Relaxed structures from a DFT study of the aqueous cleavage of the Sn-O bond of Sn(OH)3-OSi(OH)3 (a cluster model of a silicate of Sn) by water; 3 further explicit waters, hydrolysis

They can include metastable forms and fragments. Learned potentials proposed many of the starting structures.

The reactants' complex (14 H, 11 O, 1 Si and 1 Sn atoms, singlet), relaxed in B3LYP-D4 in a continuum of water:
27
pbc="F F F"
O -0.515 -0.072 3.611
Si 0.041 0.611 2.219
O -0.724 2.056 2.071
O 1.656 0.789 2.453
O -0.23 -0.31 0.917
Sn 0.883 -0.795 -0.696
O 1.564 -1.801 -2.31
O 0.828 1.087 -1.491
O 2.637 -0.588 0.346
O -1.079 -1.322 -1.533
O 0.697 -2.867 0.236
O -2.905 0.481 -1.136
O -1.191 2.516 -0.571
H -1.47 -0.042 3.772
H -0.907 2.343 1.141
H 2.193 0.339 1.747
H -0.402 2.058 -0.99
H 0.947 1.072 -2.453
H 3.304 -0.126 -0.187
H -1.809 -0.628 -1.384
H -1.066 -1.529 -2.482
H 0.659 -2.861 1.208
H 1.412 -3.481 -0.005
H -2.385 1.294 -0.908
H -3.418 0.272 -0.34
H 2.529 -1.893 -2.262
H -1.248 3.396 -0.97

The products' complex (14 H, 11 O, 1 Si and 1 Sn atoms, singlet), relaxed in B3LYP-D4 in a continuum of water:
27
pbc="F F F"
O -4.327 1.302 -0.288
Si -2.773 0.806 -0.107
O -1.941 1.183 -1.464
O -2.091 1.513 1.2
O -2.946 -0.805 0.106
Sn 1.644 0.872 0.346
O 0.992 -0.434 1.725
O 0.716 0.876 -1.431
O 2.81 -0.831 -0.456
O 0.444 2.341 1.081
O 3.348 1.862 0.609
O -0.666 -2.213 0.574
O 1.233 -2.68 -1.33
H -4.491 2.25 -0.396
H -0.952 1.065 -1.466
H -1.16 1.87 1.14
H 0.484 0.03 2.412
H 1.024 0.181 -2.036
H 2.222 -1.585 -0.82
H 3.433 -1.234 0.172
H 0.561 3.186 0.618
H 4.102 1.398 0.211
H 0.89 -2.469 -2.212
H -0.816 -2.968 1.164
H -2.13 -1.338 0.285
H -0.071 -1.591 1.075
H 0.461 -2.587 -0.714
